Relaxed structures from a DFT study of the (323) twin boundary in C11b WSi2

They can include metastable forms and reference structures, such as a clean host or a free molecule. Learned potentials proposed many of the starting structures, and made any amorphous part.

One form of the boundary (60 Si and 30 W atoms), relaxed in r2SCAN:
90
Lattice="5.4416 -5.6593 0 2.9971 5.6593 0 0 0 25.6599" pbc="T T T"
Si 5.117 -1.36 0.838
W 3.317 0.53 0.817
Si 1.514 2.416 0.825
W 4.544 -3.769 1.685
Si 2.739 -1.872 1.683
Si 0.901 0.002 1.702
Si 6.954 -0.512 2.511
Si 5.129 1.383 2.493
W 3.314 3.265 2.497
Si 2.705 0.855 3.343
Si 6.334 -2.917 3.392
W 4.531 -1.015 3.376
Si 2.114 -1.554 4.214
W 0.316 0.332 4.196
Si 3.975 -3.403 4.296
Si 6.344 -0.147 4.98
W 4.485 1.665 4.957
Si 2.747 3.54 4.963
W 5.782 -2.564 5.929
Si 3.905 -0.703 5.896
Si 2.061 1.209 5.908
W 7.582 -0.839 7.047
Si 5.806 1.027 7.004
Si 3.88 2.962 7.048
Si 5.155 -4.183 7.709
W 3.335 -2.243 7.806
Si 1.552 -0.39 7.754
Si 5.736 -1.744 8.562
Si 3.904 0.137 8.629
W 2.108 2.014 8.569
W 6.311 0.655 9.438
Si 4.524 2.539 9.467
Si 2.704 4.437 9.476
Si 5.749 -4.477 10.282
Si 3.929 -2.598 10.272
W 2.114 -0.712 10.305
W 6.342 -2.092 11.12
Si 4.534 -0.198 11.132
Si 2.699 1.687 11.119
Si 6.92 0.318 11.987
W 5.119 2.205 11.983
Si 3.316 4.094 11.999
Si 4.535 -2.931 12.82
Si 2.699 -1.048 12.813
W 0.901 0.839 12.812
W 5.121 -0.53 13.647
Si 6.925 -2.416 13.655
Si 3.322 1.36 13.668
Si 7.537 -0.002 14.532
Si 5.7 1.872 14.513
W 3.895 3.769 14.515
W 5.125 -3.265 15.327
Si 3.309 -1.383 15.323
Si 1.485 0.512 15.341
Si 5.734 -0.855 16.173
W 3.908 1.015 16.206
Si 2.104 2.917 16.222
W 8.123 -0.332 17.026
Si 6.325 1.554 17.044
Si 4.464 3.403 17.126
Si 5.692 -3.54 17.793
W 3.953 -1.665 17.787
Si 2.095 0.147 17.81
Si 6.377 -1.209 18.738
Si 4.534 0.703 18.726
W 2.657 2.564 18.759
Si 2.633 -1.027 19.834
Si 4.558 -2.962 19.878
W 0.857 0.839 19.877
Si 3.284 4.183 20.539
Si 6.886 0.39 20.584
W 5.104 2.243 20.636
W 6.331 -2.014 21.398
Si 2.703 1.744 21.392
Si 4.535 -0.137 21.459
Si 5.735 -4.437 22.306
Si 3.915 -2.539 22.297
W 2.128 -0.655 22.268
W 6.325 0.712 23.135
Si 4.51 2.598 23.102
Si 2.689 4.477 23.112
Si 5.739 -1.687 23.949
W 2.097 2.092 23.95
Si 3.904 0.198 23.962
Si 5.123 -4.094 24.829
W 3.32 -2.205 24.813
Si 1.518 -0.318 24.817
W 7.538 -0.839 25.642
Si 5.739 1.048 25.643
Si 3.903 2.931 25.649

One form of the boundary (120 Si and 60 W atoms), relaxed in r2SCAN:
180
Lattice="11.4359 5.6593 0 -5.4416 5.6593 0 0 0 25.7814" pbc="T T T"
Si 4.201 3.239 0.43
W 2.401 5.125 0.424
Si 0.599 7.02 0.426
Si 9.055 7.022 0.393
Si 7.22 8.906 0.408
W 5.421 10.79 0.395
Si 8.444 4.603 1.233
W 6.631 6.499 1.222
Si 4.83 8.389 1.249
Si 1.823 2.731 1.294
Si -0.018 4.613 1.301
W -1.808 6.498 1.301
W -0.594 2.225 2.119
Si 6.031 4.094 2.09
Si 4.207 5.991 2.078
W 2.391 7.862 2.078
Si -2.396 4.106 2.157
Si -4.209 5.99 2.156
Si 1.798 5.46 2.949
Si 10.255 5.476 2.911
Si 8.424 7.349 2.922
W 6.609 9.244 2.947
W 3.593 3.58 3.012
Si -0.004 7.365 2.981
W 7.843 4.973 3.646
Si 6.023 6.837 3.75
Si 4.206 8.74 3.726
Si 1.186 3.045 3.816
W -0.605 4.92 3.902
Si -2.382 6.861 3.944
W 3.644 6.377 4.515
W 0.615 0.643 4.607
Si 5.471 4.53 4.615
Si 1.878 8.259 4.636
Si -1.212 2.421 4.691
Si -3.037 4.265 4.757
Si 9.527 5.706 5.356
Si 1.256 5.836 5.44
W 7.752 7.547 5.41
Si 6.025 9.548 5.403
Si 3.179 4.085 5.5
W -0.467 7.808 5.463
Si 5.507 6.376 6.372
Si -0.675 4.03 6.509
W 7.189 4.443 6.466
W -2.385 5.912 6.495
Si 3.517 8.066 6.519
Si 1.17 2.08 6.557
Si 3.561 2.624 7.456
W 1.715 4.392 7.54
Si -0.015 6.292 7.465
Si 8.515 6.338 7.514
Si 6.561 8.379 7.477
W 4.688 10.096 7.489
Si -4.216 5.044 8.12
Si -0.635 1.195 8.239
W -2.442 3.092 8.23
Si 2.389 6.793 8.246
W 5.987 3.047 8.321
Si 4.184 4.944 8.311
Si 6.638 5.453 8.995
W 4.822 7.357 9.032
W 1.774 1.716 9.081
Si -0.052 3.589 9.112
Si -1.855 5.498 9.051
Si 2.957 9.262 9.1
W 0.578 6.014 9.949
Si 7.211 7.878 9.935
Si 4.199 2.213 9.958
Si 2.379 4.118 9.981
W 9.022 5.998 9.986
Si 5.388 9.785 9.961
Si -0.008 0.863 10.772
Si -1.85 2.742 10.751
W -3.641 4.627 10.755
W 4.81 4.624 10.787
Si 3.006 6.53 10.783
Si 1.175 8.401 10.798
Si 2.371 1.373 11.614
W 0.576 3.271 11.624
Si 7.226 5.147 11.639
Si -1.232 5.152 11.614
Si 5.396 7.031 11.6
W 3.595 8.912 11.644
Si 3.006 3.787 12.473
Si 1.169 5.672 12.46
Si 9.604 5.665 12.486
W -0.634 7.558 12.465
W 7.796 7.552 12.484
Si 6.003 9.438 12.486
W 0.573 0.529 13.286
Si -1.225 2.412 13.299
Si -3.061 4.297 13.284
Si 5.395 4.299 13.317
W 3.593 6.193 13.314
Si 1.793 8.08 13.32
Si 1.165 2.93 14.14
W -0.636 4.82 14.113
Si -2.45 6.715 14.123
W 7.803 4.821 14.192
Si 6.012 6.706 14.191
Si 4.171 8.588 14.184
W 3.604 3.456 14.969
Si 1.787 5.328 14.969
Si 10.203 5.329 15.047
Si -0.036 7.224 14.981
Si 8.39 7.212 15.048
W 6.588 9.094 15.01
W -0.615 2.075 15.838
Si -2.43 3.969 15.813
Si -4.261 5.843 15.802
Si 4.196 5.859 15.84
Si 5.998 3.954 15.872
W 2.401 7.739 15.902
W -1.849 6.346 16.537
Si 1.788 2.579 16.616
Si -0.028 4.482 16.641
Si 4.808 8.273 16.707
Si 8.376 4.458 16.834
W 6.599 6.399 16.793
W 2.35 4.942 17.405
Si 4.116 3.06 17.526
Si 0.523 6.788 17.506
W 5.379 10.675 17.498
Si 9.031 7.053 17.648
Si 7.206 8.897 17.582
Si -3.532 5.612 18.246
Si -0.031 1.771 18.294
W -1.758 3.771 18.301
Si 4.739 5.483 18.331
W 6.461 3.511 18.353
Si 2.815 7.234 18.391
Si 0.487 4.943 19.263
Si 2.477 3.252 19.41
W 8.379 5.406 19.385
W -1.195 6.876 19.357
Si 6.669 7.289 19.399
Si 4.824 9.239 19.447
Si 2.434 8.695 20.347
W 1.306 1.223 20.379
Si -0.566 2.94 20.367
Si -2.521 4.981 20.405
Si 6.01 5.026 20.355
W 4.279 6.927 20.43
Si 10.21 6.275 21.01
Si 3.605 4.526 21.137
W 8.436 8.227 21.12
Si 6.629 10.123 21.13
Si 1.81 6.375 21.202
W 0.008 8.271 21.212
W 1.172 3.962 21.923
Si 7.85 5.821 21.942
Si -0.643 5.865 21.886
Si 3.037 2.056 21.991
Si 6.046 7.73 22.003
W 4.22 9.603 21.972
Si -1.217 3.44 22.826
W 5.417 5.305 22.84
Si 1.795 9.106 22.848
Si 0.607 1.534 22.851
W -3.027 5.321 22.877
Si 3.615 7.2 22.872
W 9.635 6.692 23.646
Si 7.844 8.577 23.642
Si 4.82 2.918 23.689
Si 2.988 4.789 23.674
W 1.184 6.694 23.677
Si 6.002 10.456 23.663
W 2.399 2.406 24.535
Si 0.599 4.288 24.491
Si -1.232 6.171 24.53
Si 7.227 6.167 24.504
W 5.418 8.048 24.514
Si 3.623 9.945 24.504
Si -0.009 1.881 25.377
W -1.802 3.767 25.374
W 6.629 3.761 25.355
Si 4.825 5.647 25.35
Si -3.61 5.654 25.376
Si 2.988 7.531 25.364

One form of the boundary (64 Si and 32 W atoms), relaxed in r2SCAN:
96
Lattice="5.4416 -5.6593 0 2.9971 5.6593 0 0 0 27.6001" pbc="T T T"
Si 6.302 -2.648 0.502
Si 4.463 -0.765 0.513
W 2.67 1.122 0.519
Si 2.085 -1.28 1.346
Si 5.692 -5.052 1.352
W 3.879 -3.169 1.352
Si 6.297 0.087 2.209
Si 4.464 1.965 2.228
W 2.667 3.854 2.198
Si 5.681 -2.317 3.03
Si 2.076 1.469 3.044
W 3.88 -0.437 3.054
W 5.106 -4.712 3.855
Si 3.272 -2.856 3.874
Si 1.453 -0.934 3.853
Si 7.462 -1.463 4.722
Si 5.704 0.41 4.843
W 3.891 2.298 4.796
W 5.043 -1.996 5.528
Si 3.243 -0.073 5.512
Si 1.459 1.764 5.601
Si 4.571 -4.379 6.346
W 0.745 -0.622 6.311
Si 2.613 -2.292 6.379
Si 2.589 3.047 7.336
W 6.24 -0.592 7.365
Si 4.642 1.395 7.506
W 3.978 -2.934 8.39
Si 2.225 -0.878 8.395
Si 5.728 -4.869 8.458
Si 6.402 -2.391 9.217
Si 4.565 -0.446 9.249
W 2.776 1.44 9.344
Si 5.186 1.957 10.059
Si 3.341 3.837 10.095
W 6.986 0.068 10.178
Si 4.577 -3.202 10.92
W 2.751 -1.306 10.903
Si 0.945 0.578 10.966
W 6.98 -2.677 11.786
Si 5.178 -0.796 11.775
Si 3.359 1.103 11.79
Si 7.576 -0.283 12.621
W 5.772 1.614 12.64
Si 3.969 3.501 12.614
Si 5.19 -3.523 13.473
Si 3.355 -1.647 13.472
W 1.559 0.238 13.493
W 5.769 -1.122 14.319
Si 3.976 0.765 14.313
Si 2.136 2.648 14.302
Si 6.354 1.28 15.146
W 4.56 3.169 15.152
Si 2.747 5.052 15.152
W 5.772 -3.854 15.998
Si 3.975 -1.965 16.028
Si 2.142 -0.087 16.009
Si 6.363 -1.469 16.845
Si 2.758 2.317 16.83
W 4.559 0.437 16.854
Si 6.985 0.934 17.653
Si 5.167 2.856 17.674
W 3.333 4.712 17.655
Si 0.976 1.463 18.523
W 4.548 -2.298 18.596
Si 2.734 -0.41 18.643
Si 5.195 0.073 19.312
W 3.396 1.996 19.328
Si 6.979 -1.764 19.401
W 7.694 0.622 20.111
Si 3.868 4.379 20.147
Si 5.826 2.292 20.179
Si 5.85 -3.047 21.136
W 2.198 0.592 21.165
Si 3.796 -1.395 21.306
Si 6.214 0.878 22.195
W 4.461 2.934 22.19
Si 2.711 4.869 22.259
Si 3.874 0.446 23.049
Si 2.037 2.391 23.017
W 5.663 -1.44 23.144
Si 5.098 -3.837 23.895
Si 3.252 -1.957 23.859
W 1.453 -0.068 23.978
W 5.688 1.306 24.703
Si 3.862 3.202 24.72
Si 7.493 -0.578 24.766
Si 5.08 -1.103 25.59
Si 3.26 0.796 25.575
W 1.459 2.677 25.586
Si 4.469 -3.501 26.414
W 2.666 -1.614 26.44
Si 0.862 0.283 26.421
W 6.88 -0.238 27.293
Si 5.083 1.647 27.272
Si 3.248 3.523 27.273

One form of the boundary (56 Si and 28 W atoms), relaxed in r2SCAN:
84
Lattice="5.4416 -5.6593 0 2.9971 5.6593 0 0 0 24.5104" pbc="T T T"
Si 7.348 -0.094 0.492
Si 5.525 1.796 0.52
W 3.703 3.688 0.51
W 4.942 -0.62 1.335
Si 3.117 1.275 1.334
Si 6.73 -2.507 1.356
Si 4.334 -3.027 2.219
Si 2.52 -1.134 2.171
W 0.697 0.75 2.177
W 4.929 2.122 2.971
Si 6.721 0.222 3.102
Si 3.107 3.989 3.104
Si 2.513 1.624 3.82
W 6.065 -2.181 3.878
Si 4.338 -0.238 3.866
W 1.918 -0.74 4.597
Si 5.472 -4.628 4.726
Si 3.625 -2.676 4.711
W 6.088 0.649 5.64
Si 2.935 4.148 5.962
Si 3.609 0.001 6.191
W 1.827 1.797 6.233
Si 5.959 -1.71 6.373
Si 4.253 2.231 6.839
Si 5.307 -4.91 7.438
Si 3.516 -3.094 7.623
W 1.803 -1.016 7.685
Si 4.164 -0.621 8.595
Si 2.341 1.366 8.602
W 5.863 -2.546 8.653
Si 6.484 -0.123 9.33
Si 2.903 3.727 9.311
W 4.713 1.808 9.438
Si 4.101 -3.349 10.225
Si 2.316 -1.443 10.197
W 0.467 0.432 10.173
Si 6.537 -2.823 11.092
W 4.712 -0.941 11.126
Si 2.908 0.942 11.082
Si 7.141 -0.415 11.889
Si 5.313 1.459 11.92
W 3.506 3.352 11.909
Si 1.091 0.094 12.747
W 4.736 -3.688 12.766
Si 2.914 -1.796 12.775
Si 5.322 -1.275 13.589
W 3.496 0.62 13.591
Si 1.708 2.507 13.611
W 7.742 -0.75 14.432
Si 5.918 1.134 14.427
Si 4.105 3.027 14.474
W 3.51 -2.122 15.227
Si 5.332 -3.989 15.359
Si 1.718 -0.222 15.358
Si 5.926 -1.624 16.075
Si 4.101 0.238 16.121
W 2.374 2.181 16.133
W 6.521 0.74 16.852
Si 4.813 2.676 16.966
Si 2.966 4.628 16.981
W 2.35 -0.649 17.895
Si 5.504 -4.148 18.218
Si 4.829 -0.001 18.446
W 6.612 -1.797 18.488
Si 2.48 1.71 18.628
Si 4.186 -2.231 19.094
Si 3.132 4.91 19.693
W 6.636 1.016 19.94
Si 4.922 3.094 19.878
Si 6.098 -1.366 20.857
Si 4.275 0.621 20.85
W 2.576 2.546 20.908
Si 5.535 -3.727 21.566
Si 1.954 0.123 21.585
W 3.725 -1.808 21.694
W 7.972 -0.432 22.429
Si 6.122 1.443 22.453
Si 4.338 3.349 22.481
Si 5.531 -0.942 23.338
Si 1.902 2.823 23.347
W 3.727 0.941 23.381
Si 1.298 0.415 24.144
W 4.932 -3.352 24.164
Si 3.126 -1.459 24.175

The cleaved cell (60 Si and 30 W atoms), relaxed in r2SCAN:
90
Lattice="5.4416 -5.6593 0 2.9971 5.6593 0 0 0 38.6599" pbc="T T F"
Si 5.971 0.998 6.964
Si 3.863 2.972 7.138
W 7.561 -0.91 7.172
Si 5.133 -4.164 7.869
Si 1.531 -0.394 7.888
W 3.268 -2.305 7.979
Si 5.728 -1.748 8.58
Si 3.9 0.112 8.592
W 2.121 2.001 8.736
Si 4.513 2.521 9.547
W 6.314 0.664 9.574
Si 2.694 4.439 9.554
Si 5.735 -4.492 10.385
Si 3.917 -2.605 10.377
W 2.098 -0.727 10.428
W 6.332 -2.09 11.226
Si 4.523 -0.201 11.194
Si 2.696 1.678 11.208
Si 6.917 0.316 12.07
W 5.111 2.202 12.096
Si 3.304 4.09 12.085
Si 4.528 -2.937 12.909
Si 2.701 -1.049 12.911
W 0.896 0.835 12.928
Si 6.923 -2.419 13.74
W 5.118 -0.532 13.751
Si 3.315 1.357 13.757
Si 7.532 -0.005 14.624
Si 5.701 1.869 14.605
W 3.893 3.762 14.62
W 5.125 -3.266 15.43
Si 3.307 -1.386 15.417
Si 1.485 0.51 15.433
Si 5.733 -0.857 16.267
W 3.91 1.014 16.312
Si 2.101 2.917 16.314
W 8.121 -0.332 17.129
Si 6.325 1.553 17.131
Si 4.462 3.403 17.216
Si 5.689 -3.539 17.888
W 3.949 -1.668 17.891
Si 2.091 0.144 17.901
Si 6.374 -1.208 18.834
Si 4.53 0.705 18.823
W 2.655 2.565 18.862
Si 2.636 -1.011 19.932
Si 4.566 -2.958 19.978
W 0.866 0.849 19.972
Si 3.286 4.193 20.632
Si 6.891 0.398 20.68
W 5.11 2.255 20.72
W 6.336 -2.003 21.494
Si 2.71 1.756 21.494
Si 4.538 -0.128 21.562
Si 5.736 -4.426 22.405
Si 3.918 -2.53 22.394
W 2.13 -0.644 22.359
W 6.325 0.722 23.224
Si 4.512 2.608 23.199
Si 2.694 4.488 23.211
Si 5.738 -1.677 24.046
W 2.099 2.1 24.039
Si 3.907 0.209 24.062
Si 5.122 -4.087 24.931
W 3.32 -2.196 24.905
Si 1.516 -0.309 24.918
W 7.537 -0.829 25.725
Si 5.732 1.056 25.746
Si 3.906 2.942 25.749
Si 5.118 -1.35 26.592
W 3.315 0.538 26.56
Si 1.508 2.425 26.582
W 4.535 -3.757 27.433
Si 2.727 -1.868 27.465
Si 0.899 0.011 27.458
W 3.299 3.265 28.229
Si 6.936 -0.5 28.277
Si 5.118 1.388 28.283
Si 6.339 -2.888 29.108
W 4.517 -1.004 29.085
Si 2.716 0.854 29.116
W 0.323 0.334 29.923
Si 3.931 -3.415 30.085
Si 2.102 -1.555 30.07
W 4.469 1.686 30.679
Si 6.335 -0.172 30.791
Si 2.731 3.597 30.771
W 5.767 -2.578 31.49
Si 2.068 1.307 31.53
Si 4.176 -0.669 31.696
